Relaxed structures: TaZn on amorphous SiO2

The learned potential PET-MAD made the oxide and the electrode by melting and quenching. DFT then relaxed the atoms toward forces of 0.1 eV/Å.

A periodic stack of oxide and electrode (O68Si34Ta37Zn36), relaxed in r2SCAN:
175
Lattice="10.5 0 0 0 10.5 0 0 0 25.2571" pbc="T T T"
Si 6.534 4.3 0.376
O 8.934 2.041 0.459
Si 3.775 5.371 0.467
O 5.311 9.069 0.663
O 3.005 3.972 0.823
O 7.902 9.239 0.825
Si 4.033 10.098 0.824
O 5.307 5.179 0.89
Si 0.294 6.51 0.855
O 9.168 6.541 0.88
O 0.675 4.94 0.975
O 0.911 2.234 1.215
O 2.716 9.226 1.174
O 3.262 6.629 1.304
Si 1.564 3.71 1.512
O 7.672 4.291 1.537
Si 9.923 1.711 1.688
O 4.18 0.704 2.015
Si 8.381 5.666 1.994
O 0.976 7.429 2.038
Si 2.548 7.868 2.01
O 9.766 0.123 2.11
Si 8.27 9.923 2.252
O 7.347 0.712 2.567
O 7.205 6.552 2.643
O 9.485 2.656 2.922
O 1.648 3.744 3.137
O 9.562 5.428 3.065
O 5.648 2.566 3.322
O 3.336 8.177 3.423
Si 4.464 1.391 3.467
O 7.971 8.884 3.491
O 3.444 5.655 3.833
Si 6.767 1.461 3.876
Si 7.322 7.454 3.969
O 3.082 1.819 4.211
Si 4.128 7.088 4.339
O 5.51 0.501 4.423
Si 9.44 2.703 4.533
Si 1.876 2.874 4.487
O 5.725 7.433 4.49
Si 9.674 5.673 4.649
O 8.017 1.906 4.849
O 0.461 2.167 4.948
O 0.742 6.082 4.976
O 8.469 6.764 4.959
Si 2.32 5.612 5.075
O 9.336 4.177 5.224
O 2.277 4.051 5.577
O 3.253 6.862 5.787
Zn 6.563 5.081 7.191
Zn 4.496 6.668 7.573
Zn 6.308 8.87 7.722
Zn 7.7 0.422 7.922
Zn 2.008 0.387 7.979
Zn 10.398 2.714 8.168
Zn 1.952 4.164 8.272
Zn 7.78 6.925 8.304
Zn 6.473 2.607 8.386
Zn 4.419 4.34 8.353
Zn 3.686 8.912 8.442
Zn 10.133 0.172 8.609
Zn 3.916 1.804 8.708
Zn 8.656 4.545 8.714
Zn 10.282 6.757 8.938
Zn 1.156 8.759 9.124
Zn 6.414 4.856 9.691
Ta 2.624 6.581 9.805
Ta 5.497 7.574 9.926
Ta 5.778 10.42 9.897
Ta 8.63 1.89 9.967
Ta 1.466 1.904 10.22
Ta 8.246 9.18 10.168
Zn 3.137 4.033 10.41
Ta 0.294 4.553 10.374
Ta 3.082 10.318 10.6
Ta 5.367 2.516 10.932
Ta 8.086 6.578 11.023
Zn 0.388 7.439 11.417
Ta 10.468 10.22 11.382
Ta 7.863 3.888 11.734
Ta 5.013 5.422 11.824
Ta 7.665 0.886 12.24
Ta 3.333 8.128 12.188
Ta 10.345 2.483 12.286
Ta 2.173 5.529 12.512
Ta 6.184 8.472 12.607
Ta 3.026 2.701 12.661
Ta 4.823 0.465 12.761
Ta 9.976 5.415 13.027
Ta 1.943 0.161 13.258
Ta 8.861 8.384 13.306
Ta 7.165 5.828 13.59
Ta 5.862 3.062 13.68
Zn 9.764 0.408 13.994
Ta 1.228 7.93 14.099
Ta 4.366 6.563 14.323
Ta 8.615 3.273 14.507
Ta 7.002 0.126 14.688
Ta 1.03 2.621 14.8
Zn 3.613 4.088 14.937
Ta 4.147 9.238 14.905
Ta 3.836 1.442 15.277
Ta 1.243 5.364 15.348
Ta 6.804 7.934 15.423
Ta 9.048 6.087 15.685
Zn 1.36 10.494 15.882
Ta 6.412 4.994 16.04
Ta 9.755 8.699 15.968
Zn 9.435 1.169 16.296
Zn 6.801 2.295 16.283
Zn 2.13 7.748 16.656
Zn 10.066 3.792 16.849
Zn 5.512 0.168 17.019
Zn 4.679 7.526 17.018
Zn 2.231 3.088 17.054
Zn 3.307 5.469 17.137
Zn 7.913 9.915 17.34
Zn 4.726 3.112 17.362
Zn 3.214 9.853 17.395
Zn 0.16 6.534 17.697
Zn 7.995 7.223 17.843
Zn 5.502 5.442 18.426
O 7.027 10.406 18.964
O 9.316 1.021 19.677
O 1.708 1.103 19.874
Si 7.035 7.601 19.979
Si 7.757 0.691 20.133
O 4.379 1.685 20.226
O 6.321 6.053 20.152
O 1.437 4.889 20.443
Si 0.178 1.185 20.513
O 6.985 2.095 20.456
Si 2.968 1.304 20.922
O 5.971 8.575 20.9
Si 5.555 2.375 21.125
O 0.064 2.668 21.216
O 5.295 3.972 21.228
O 8.143 7.768 21.262
O 0.229 10.458 21.549
Si 1.316 3.636 21.552
Si 6.237 5.239 21.556
O 7.758 10.394 21.586
Si 1.677 5.94 21.701
O 3.2 6.445 21.686
O 2.561 2.628 21.781
O 3.254 0.047 21.898
O 7.708 4.712 21.966
O 0.749 7.22 22.016
Si 7.191 8.915 21.973
O 5.411 1.792 22.645
O 5.61 6.282 22.625
O 1.345 4.72 22.784
Si 4.112 6.785 22.979
Si 0.189 10.2 23.123
O 7.835 2.073 23.344
O 9.176 6.358 23.326
O 3.917 8.364 23.321
Si 3.172 9.815 23.338
Si 8.473 4.946 23.376
Si 10.345 7.42 23.36
O 9.729 8.928 23.423
O 6.874 8.761 23.58
O 1.605 9.681 23.669
O 10.299 1.118 23.787
O 9.556 3.798 23.796
Si 6.362 1.819 23.943
Si 9.214 2.252 24.14
O 3.633 5.816 24.182
O 7.278 5.058 24.437
O 3.772 0.194 24.581
O 0.746 7.125 24.686
O 6.451 0.488 24.791
O 5.951 2.921 25.053
Si 6.658 9.431 25.052

A periodic stack of oxide and electrode (O68Si34Ta37Zn36), relaxed in r2SCAN:
175
Lattice="10.5 0 0 0 10.5 0 0 0 27.1718" pbc="T T T"
O 6.712 6.867 0.17
O 5.092 4.764 0.447
Si 3.348 7.89 0.524
Si 4.974 3.197 0.824
O 6.497 2.649 0.926
O 9.167 3.372 0.908
Si 0.06 4.224 1.022
Si 5.69 6.096 1.146
O 7.066 9.333 1.17
O 1.379 3.336 1.338
O 4.458 7.109 1.406
O 2.61 8.936 1.498
Si 7.936 2.635 1.686
O 8.355 1.088 1.861
O 2.233 1.01 2.021
O 4.003 3.048 2.122
O 10.334 5.255 2.247
Si 2.444 2.586 2.295
Si 7.83 10.139 2.339
O 6.527 5.672 2.469
Si 2.384 10.03 2.647
O 9.092 9.233 2.751
O 7.642 3.344 3.123
O 1.08 9.6 3.477
O 6.831 10.365 3.587
Si 7.194 4.807 3.669
O 3.601 10.115 3.713
O 2.136 2.962 3.836
Si 10.124 5.717 3.777
Si 10.216 8.848 3.832
O 10.452 7.278 3.869
O 8.57 5.481 4.221
O 4.646 6.946 4.381
O 0.72 5 4.733
O 6.037 4.68 4.821
O 10.369 1.358 4.864
Si 1.944 4.002 5.057
Si 6.566 10.331 5.18
Si 4.755 5.565 5.289
O 9.709 9.319 5.305
Si 3.701 10.371 5.31
O 3.363 4.741 5.366
O 5.161 0.588 5.53
O 6.355 8.76 5.604
Si 4.99 7.88 5.708
Si 9.457 0.334 5.8
O 7.858 0.533 5.909
O 2.411 0.664 5.854
Si 1.049 1.51 6.04
O 3.771 8.904 6.026
O 1.462 3.047 6.294
O 5.085 6.51 6.645
O 10.473 0.711 7.087
Zn 9.936 5.028 8.662
Zn 10.352 7.884 8.664
Zn 2.426 8.251 8.729
Zn 5.652 1.197 8.842
Zn 8.837 2.773 9.013
Zn 5.142 7.435 9.096
Zn 10.136 0.524 9.202
Zn 6.41 3.554 9.206
Zn 6.774 9.424 9.18
Zn 7.922 6.926 9.527
Zn 2.57 4.726 9.572
Zn 2.037 1.077 9.767
Ta 4.195 9.903 10.214
Ta 4.129 2.711 10.544
Zn 8.985 9.083 10.492
Ta 7.798 0.984 10.627
Ta 0.557 6.267 10.63
Ta 0.402 3.315 10.785
Ta 3.275 7.024 10.909
Ta 8.296 4.712 10.965
Ta 1.285 9.184 10.978
Ta 5.436 5.329 11.055
Ta 6.208 8.058 11.548
Zn 6.443 3.012 11.674
Ta 10.236 0.765 11.868
Zn 8.932 7.25 12.098
Ta 2.854 1.377 12.339
Ta 2.449 4.549 12.293
Ta 5.734 0.473 12.418
Ta 3.608 9.039 12.744
Ta 10.046 4.988 13.031
Ta 8.382 2.469 13.192
Ta 1.342 7.354 13.192
Ta 8.394 9.726 13.279
Zn 0.613 2.643 13.491
Ta 7.068 5.547 13.529
Ta 4.299 6.343 13.496
Ta 5.015 3.065 13.859
Ta 1.358 10.422 13.991
Ta 5.981 8.66 14.304
Zn 9.22 7.089 14.573
Ta 4.036 0.404 14.751
Zn 1.897 5.465 14.881
Ta 6.722 0.816 15.048
Ta 2.437 2.726 15.288
Ta 9.536 1.254 15.406
Ta 3.121 8.131 15.446
Ta 7.278 3.483 15.587
Zn 0.248 8.777 15.582
Ta 10.067 4.197 15.682
Ta 4.313 4.738 15.957
Zn 5.803 6.896 16.219
Ta 8.113 9.018 16.197
Zn 8.267 6.079 16.629
Zn 2.248 0.266 16.75
Zn 0.286 6.606 16.786
Ta 4.866 2.184 16.896
Ta 5.191 9.568 16.986
Zn 0.561 2.178 17.443
Ta 1.928 4.478 17.4
Zn 10.206 10.246 17.593
Ta 7.32 0.822 17.665
Zn 8.768 3.149 17.822
Zn 1.76 8.561 17.811
Zn 6.488 4.872 17.867
Zn 3.625 6.759 17.87
Zn 7.025 7.728 18.336
Zn 2.778 2.132 18.582
Zn 4.216 4.255 18.837
Zn 4.908 0.67 19.128
Zn 6.498 2.833 19.227
Zn 4.753 8.619 19.436
Zn 5.43 6.221 19.667
O 10.351 7.154 20.06
O 0.741 1.711 20.703
O 0.22 4.494 20.843
O 1.488 9.482 21.031
Si 0.421 8.223 21.208
Si 10.226 5.983 21.252
Si 0.142 3.011 21.526
Si 1.393 0.523 21.651
O 9.108 2.686 21.838
O 9.575 8.902 21.809
O 8.746 5.87 21.934
O 2.742 1.272 22.222
O 0.732 6.919 22.212
O 6.544 2.527 22.452
O 3.601 6.601 22.588
O 8.198 0.329 22.734
O 6.4 7.035 22.691
Si 8.042 1.915 22.75
O 0.376 0.36 22.919
O 1 3.096 22.914
O 3.417 3.969 22.974
Si 9.526 9.965 23.014
Si 7.711 6.165 23.149
Si 2.526 2.611 23.178
Si 4.941 7.129 23.403
Si 3.353 5.411 23.734
O 7.066 4.829 23.763
Si 6.661 3.301 23.922
O 4.725 8.628 23.952
O 8.032 2.47 24.311
O 8.479 6.902 24.356
O 9.524 9.3 24.463
O 4.699 5.949 24.553
O 2.875 2.122 24.678
O 5.39 3.012 24.839
O 2.12 5.407 24.787
O 4.823 0.424 25.191
Si 9.436 7.878 25.208
Si 4.315 1.93 25.386
O 0.393 7.244 25.389
Si 4.998 9.34 25.376
O 6.517 9.02 25.813
Si 1.32 6.098 26.03
O 3.998 8.755 26.496
O 8.829 8.173 26.679
O 0.389 5.019 26.817
O 4.158 2.3 26.935
O 2.327 6.796 27.087
Si 7.277 8.354 27.072

A periodic stack of oxide and electrode (O68Si34Ta37Zn36), relaxed in r2SCAN:
175
Lattice="10.5 0 0 0 10.5 0 0 0 27.8507" pbc="T T T"
O 5.093 1.515 0.156
Si 9.323 7.617 1.062
O 3.09 0.245 1.225
Si 6.489 8.989 1.26
O 7.924 8.309 1.46
O 10.384 8.732 1.523
Si 5.623 1.43 1.67
O 9.723 6.236 1.831
O 6.389 0.024 1.862
O 5.588 7.977 2.132
O 6.246 2.871 2.207
O 0.896 0.403 2.331
O 1.839 6.153 2.435
O 4.011 4.537 2.504
Si 2.478 0.739 2.685
O 4.302 1.74 2.716
Si 10.388 9.759 2.755
Si 0.322 5.708 2.899
Si 4.878 3.286 3.059
O 0.29 4.102 3.096
O 8.937 10.384 3.229
Si 3.16 5.715 3.275
O 2.016 2.158 3.453
Si 5.613 7.536 3.665
O 4.145 6.877 3.796
O 3.026 10.134 3.778
Si 0.669 2.848 4.063
O 0.447 9.003 4.079
O 9.762 2.076 4.298
O 10.431 6.338 4.341
O 6.721 6.491 4.307
O 5.894 8.881 4.549
Si 8.82 0.79 4.589
O 5.073 3.543 4.618
O 2.538 5.181 4.645
O 7.266 1.185 4.988
Si 3.271 10.151 5.381
O 4.416 0.842 5.507
O 1.15 3.248 5.584
Si 0.35 9.446 5.632
O 9.551 10.427 5.785
Si 7.043 6.278 5.911
Si 10.229 6.507 5.914
Si 5.958 1.106 6.001
Si 2.065 4.504 6.002
O 1.76 10.174 6.033
Si 5.073 3.837 6.218
O 8.65 6.129 6.214
O 4.01 8.914 6.192
Si 5.639 8.856 6.166
O 6.148 5.031 6.442
O 0.036 8.035 6.418
O 3.516 4.137 6.721
O 0.922 5.573 6.666
O 6.421 7.564 6.723
O 5.786 2.493 6.831
O 6.287 10.216 6.859
Zn 0.705 5.483 8.833
Zn 7.737 3.85 9.05
Zn 10.336 8.556 9.004
Zn 10.117 3.023 9.086
Ta 7.257 10.442 9.202
Zn 10.057 0.597 9.26
Zn 4.281 0.174 9.582
Zn 5.569 5.18 9.609
Ta 2.204 2.195 9.887
Zn 3.026 5.342 9.967
Zn 4.028 8.068 10.041
Ta 5.493 2.475 10.23
Zn 9.204 6.699 10.262
Zn 6.707 7.714 10.269
Ta 1.853 9.994 10.283
Ta 8.181 1.949 10.895
Ta 1.366 7.302 10.886
Ta 0.466 4.418 11.201
Ta 8.987 9.443 11.156
Ta 7.59 4.948 11.505
Ta 6.126 10.273 11.51
Ta 0.304 1.514 11.804
Ta 3.513 3.547 11.871
Ta 4.875 6.087 12.023
Ta 3.204 0.816 12.418
Zn 3.855 8.629 12.505
Ta 6.09 2.529 12.835
Ta 0.882 9.293 12.792
Ta 9.832 6.261 12.904
Ta 6.867 7.79 12.97
Ta 2.281 6.381 13.327
Ta 8.42 0.634 13.498
Ta 9.16 3.356 13.471
Ta 1.52 3.66 13.665
Ta 6.958 5.258 14.036
Zn 9.086 8.662 14.037
Ta 5.63 10.252 14.174
Zn 4.452 4.453 14.271
Ta 0.891 1.121 14.497
Ta 3.691 1.88 14.918
Ta 4.774 7.434 14.928
Ta 2.865 9.582 14.865
Zn 0.66 7.7 14.98
Zn 0.357 5.393 15.437
Ta 6.45 2.581 15.466
Zn 2.863 5.288 15.824
Zn 9.083 1.907 15.87
Ta 7.46 7.563 15.856
Zn 8.597 4.558 16.025
Ta 10.383 9.818 16.264
Zn 7.579 10.449 16.313
Ta 1.027 3.074 16.532
Ta 5.845 5.318 16.593
Ta 4.83 10.385 16.77
Ta 2.507 7.8 16.914
Ta 3.879 3.133 17.22
Ta 2.122 0.628 17.273
Zn 10.178 7.109 17.434
Zn 5.346 7.819 17.679
Zn 6.303 1.712 18.103
Zn 8.028 3.299 18.087
Zn 1.641 5.417 18.087
Zn 10.034 1.256 18.173
Zn 7.891 6.04 18.194
Zn 8.653 9.092 18.203
Zn 3.976 5.877 18.423
Zn 9.961 4.638 18.465
Zn 0.761 9.133 18.677
Zn 3.449 9.283 18.916
Zn 1.803 2.82 19.023
Zn 5.74 3.986 18.999
Zn 6.127 9.888 19.05
Zn 4.007 1.29 19.172
O 7.741 9.469 20.038
Si 0.293 8.903 20.891
O 6.901 7.238 21.094
Si 7.927 8.52 21.324
O 9.475 8.059 21.472
O 0.022 10.447 21.474
O 1.628 8.42 21.737
O 4.339 7.883 21.78
O 5.153 5.34 21.895
Si 5.642 6.9 22.04
O 2.628 5.992 22.059
Si 2.814 7.584 22.351
O 0.852 2.189 22.534
O 3.185 3.513 22.571
Si 3.763 5.014 22.69
Si 0.342 0.671 22.844
O 7.446 9.184 22.758
Si 1.833 3.137 23.396
O 6.118 7.126 23.581
O 1.081 4.499 23.887
O 1.402 10.392 23.866
O 9.644 0.556 24.002
O 2.829 7.76 23.976
Si 6.945 8.422 24.101
O 4.014 5.442 24.255
O 2.277 2.379 24.75
O 8.171 7.889 25.005
O 5.938 9.315 25.02
Si 0.25 10.388 25.045
Si 3.355 6.694 25.081
O 10.155 6.155 25.303
Si 0.884 5.102 25.388
O 10.473 8.912 25.632
Si 9.54 7.58 25.779
O 2.143 5.996 25.91
O 4.295 7.53 26.113
O 0.545 0.989 26.215
Si 1.503 2.314 26.167
Si 4.996 8.99 26.302
O 0.747 3.763 26.355
O 3.881 10.158 26.581
O 2.657 2.047 27.26
O 9.269 7.363 27.348
O 5.98 8.96 27.596
Si 3.637 0.837 27.674
